Relaxed surfaces of Cu2Pd6AsS (P2)

Miller indices refer to the conventional cell with roughly a = 5.1 Å, b = 5.5 Å, c = 5.1 Å, beta = 90.5°. A slab's termination, or an adsorbate's site, needn't be the most stable one. Unless it was free, the lattice is the bulk crystal's, which may come from another functional.

A (100) slab (4 As, 8 Cu, 24 Pd and 4 S atoms), relaxed in RPBE:
40
Lattice="7.6495 0 0 0.7594 7.6117 0 0 0 24.964" pbc="T T F"
S 8.374 7.459 7.284
Pd 2.204 0.419 7.879
Pd 6.234 4.035 7.87
Cu 1.434 5.695 8.501
Cu 4.754 1.967 8.669
Pd 6.561 6.747 8.666
Pd 2.363 3.101 8.79
Pd 7.355 1.506 8.967
Pd 4.003 5.311 9.012
As 7.883 3.854 9.618
As 3.769 -0.001 9.679
Pd 2.181 7.379 10.534
Pd 5.596 3.594 10.58
Cu 5.805 0.778 11.206
Pd 3.378 1.921 11.194
Cu 2.383 4.581 11.167
Pd 7.599 5.706 11.228
Pd 0.473 2.424 11.628
Pd 4.718 6.217 11.679
S 0.032 0.09 12.446
S 4.211 3.925 12.518
Pd 2.363 0.367 13.285
Pd 6.577 4.131 13.336
Pd 2.141 3.285 13.736
Cu 4.709 1.989 13.758
Cu 1.263 5.818 13.797
Pd 6.364 7.073 13.77
Pd 7.49 1.502 14.384
Pd 4.027 5.339 14.43
As 3.732 0.041 15.285
As 7.976 3.752 15.346
Pd 5.587 3.46 15.997
Pd 2.151 7.357 15.952
Pd 7.438 5.945 16.174
Cu 5.788 0.825 16.295
Pd 3.074 2.149 16.298
Cu 2.277 4.763 16.463
Pd 0.343 2.092 17.094
Pd 4.753 6.053 17.085
S 3.963 3.882 17.68

A (100) slab with H added as an adsorbate (4 As, 8 Cu, 1 H, 24 Pd and 4 S atoms), relaxed in RPBE with the first 29 atoms held:
41
Lattice="7.6495 0 0 0.7594 7.6117 0 0 0 24.964" pbc="T T F"
S 8.374 7.459 6.034
Pd 2.204 0.419 6.629
Pd 6.234 4.035 6.62
Cu 1.434 5.695 7.251
Cu 4.754 1.967 7.419
Pd 6.561 6.747 7.416
Pd 2.363 3.101 7.54
Pd 7.355 1.506 7.717
Pd 4.003 5.311 7.762
As 3.769 -0.001 8.429
As 7.883 3.854 8.368
Pd 5.596 3.594 9.33
Pd 2.181 7.379 9.284
Pd 3.378 1.921 9.944
Cu 2.383 4.581 9.917
Cu 5.805 0.778 9.956
Pd 7.599 5.706 9.978
Pd 0.473 2.424 10.378
Pd 4.718 6.217 10.429
S 0.032 0.09 11.196
S 4.211 3.925 11.268
Pd 2.363 0.367 12.035
Pd 6.577 4.131 12.086
Cu 4.709 1.989 12.508
Pd 2.141 3.285 12.486
Cu 1.263 5.818 12.547
Pd 6.364 7.073 12.52
Pd 7.49 1.502 13.134
Pd 4.027 5.339 13.18
As 3.755 0.041 14.038
As 7.982 3.744 14.081
Pd 5.597 3.479 14.743
Pd 2.146 7.362 14.726
Cu 5.804 0.844 15.041
Pd 3.084 2.168 15.013
Pd 7.403 5.931 14.985
Cu 2.249 4.76 15.319
Pd 0.364 2.113 15.842
Pd 4.712 6.035 15.832
H 1.283 6.265 15.814
S 3.977 3.836 16.453

A (100) slab with H added as an adsorbate (4 As, 8 Cu, 1 H, 24 Pd and 4 S atoms), relaxed in RPBE with the first 29 atoms held:
41
Lattice="7.6495 0 0 0.7594 7.6117 0 0 0 24.964" pbc="T T F"
S 8.374 7.459 6.034
Pd 2.204 0.419 6.629
Pd 6.234 4.035 6.62
Cu 1.434 5.695 7.251
Cu 4.754 1.967 7.419
Pd 6.561 6.747 7.416
Pd 2.363 3.101 7.54
Pd 7.355 1.506 7.717
Pd 4.003 5.311 7.762
As 3.769 -0.001 8.429
As 7.883 3.854 8.368
Pd 5.596 3.594 9.33
Pd 2.181 7.379 9.284
Pd 3.378 1.921 9.944
Cu 2.383 4.581 9.917
Cu 5.805 0.778 9.956
Pd 7.599 5.706 9.978
Pd 0.473 2.424 10.378
Pd 4.718 6.217 10.429
S 0.032 0.09 11.196
S 4.211 3.925 11.268
Pd 2.363 0.367 12.035
Pd 6.577 4.131 12.086
Cu 4.709 1.989 12.508
Pd 2.141 3.285 12.486
Cu 1.263 5.818 12.547
Pd 6.364 7.073 12.52
Pd 7.49 1.502 13.134
Pd 4.027 5.339 13.18
As 3.751 0.041 14.027
As 7.986 3.765 14.106
Pd 5.595 3.48 14.729
Pd 2.165 7.331 14.712
Pd 7.437 5.953 15.012
Cu 5.795 0.815 15.102
Pd 3.131 2.143 15.061
Cu 2.287 4.725 15.238
H 8.133 7.6 15.617
Pd 0.385 2.045 15.82
Pd 4.719 6.057 15.845
S 4.007 3.879 16.448

A (001) slab (4 As, 8 Cu, 24 Pd and 4 S atoms), relaxed in RPBE:
40
Lattice="7.7912 0 0 0.4647 7.7773 0 0 0 24.5462" pbc="T T F"
S 7.752 0.044 7.299
Pd 4.483 6.118 8.086
Pd 0.787 2.087 8.162
Pd 2.13 4.744 8.446
Pd 5.954 1.034 8.451
Pd 3.49 2.378 8.54
Pd 7.247 6.02 8.467
Cu 1.947 7.373 8.923
Cu 5.519 3.834 9.008
As 3.831 0.206 9.557
As 7.895 3.942 9.569
Cu 3.848 5.298 10.471
Cu 7.504 1.538 10.553
Pd 2.059 3.079 10.889
Pd 6.137 7 10.893
Pd 1.089 5.755 11.04
Pd 4.773 1.938 11.101
Pd 2.295 0.246 11.477
Pd 6.442 4.182 11.524
S 8.197 7.737 12.227
S 3.999 3.923 12.319
Pd 0.346 2.382 13.023
Pd 4.425 6.255 13.069
Pd 5.798 0.851 13.446
Pd 2.062 4.723 13.507
Pd 3.14 1.91 13.654
Pd 7.239 5.851 13.658
Cu 5.561 3.601 13.993
Cu 1.769 7.504 14.075
As 4.012 0.014 14.99
As 7.984 3.847 14.977
Cu 7.734 1.483 15.538
Cu 3.727 5.483 15.623
Pd 6.625 7.321 16.006
Pd 4.966 2.083 16.095
Pd 2.229 3.076 16.079
Pd 1.114 5.822 16.101
Pd 6.173 4.64 16.384
Pd 2.161 0.312 16.46
S 4.085 3.937 17.247

A (001) slab with H added as an adsorbate (4 As, 8 Cu, 1 H, 24 Pd and 4 S atoms), relaxed in RPBE with the first 27 atoms held:
41
Lattice="7.7912 0 0 0.4647 7.7773 0 0 0 24.5462" pbc="T T F"
S 7.752 0.044 6.049
Pd 4.483 6.118 6.836
Pd 0.787 2.087 6.912
Pd 5.954 1.034 7.201
Pd 2.13 4.744 7.196
Pd 7.247 6.02 7.217
Pd 3.49 2.378 7.29
Cu 1.947 7.373 7.673
Cu 5.519 3.834 7.758
As 3.831 0.206 8.307
As 7.895 3.942 8.319
Cu 3.848 5.298 9.221
Cu 7.504 1.538 9.303
Pd 2.059 3.079 9.639
Pd 6.137 7 9.643
Pd 1.089 5.755 9.79
Pd 4.773 1.938 9.851
Pd 2.295 0.246 10.227
Pd 6.442 4.182 10.274
S 8.197 7.737 10.977
S 3.999 3.923 11.069
Pd 0.346 2.382 11.773
Pd 4.425 6.255 11.819
Pd 5.798 0.851 12.196
Pd 2.062 4.723 12.257
Pd 3.14 1.91 12.404
Pd 7.239 5.851 12.408
Cu 5.557 3.591 12.74
Cu 1.835 7.464 12.771
As 7.972 3.877 13.717
As 4.065 0.013 13.769
Cu 7.695 1.575 14.323
Cu 3.742 5.498 14.345
Pd 2.228 3.155 14.816
Pd 6.685 7.365 14.79
Pd 4.909 2.105 14.858
Pd 1.142 5.834 14.884
Pd 2.113 0.396 15.149
Pd 6.157 4.662 15.122
H 0.743 7.595 15.353
S 4.068 3.984 16

A (001) slab with H added as an adsorbate (4 As, 8 Cu, 1 H, 24 Pd and 4 S atoms), relaxed in RPBE with the first 27 atoms held:
41
Lattice="7.7912 0 0 0.4647 7.7773 0 0 0 24.5462" pbc="T T F"
S 7.752 0.044 6.049
Pd 4.483 6.118 6.836
Pd 0.787 2.087 6.912
Pd 5.954 1.034 7.201
Pd 2.13 4.744 7.196
Pd 7.247 6.02 7.217
Pd 3.49 2.378 7.29
Cu 1.947 7.373 7.673
Cu 5.519 3.834 7.758
As 3.831 0.206 8.307
As 7.895 3.942 8.319
Cu 3.848 5.298 9.221
Cu 7.504 1.538 9.303
Pd 2.059 3.079 9.639
Pd 6.137 7 9.643
Pd 1.089 5.755 9.79
Pd 4.773 1.938 9.851
Pd 2.295 0.246 10.227
Pd 6.442 4.182 10.274
S 8.197 7.737 10.977
S 3.999 3.923 11.069
Pd 0.346 2.382 11.773
Pd 4.425 6.255 11.819
Pd 5.798 0.851 12.196
Pd 2.062 4.723 12.257
Pd 3.14 1.91 12.404
Pd 7.239 5.851 12.408
Cu 5.578 3.626 12.761
Cu 1.767 7.505 12.825
As 3.994 0.012 13.725
As 7.958 3.855 13.714
Cu 7.703 1.493 14.283
Cu 3.768 5.465 14.378
Pd 4.954 2.095 14.807
Pd 2.215 3.081 14.802
Pd 6.601 7.323 14.804
Pd 1.125 5.79 14.905
Pd 2.146 0.318 15.196
Pd 6.224 4.608 15.285
H 7.377 6.026 15.813
S 4.072 3.907 15.999
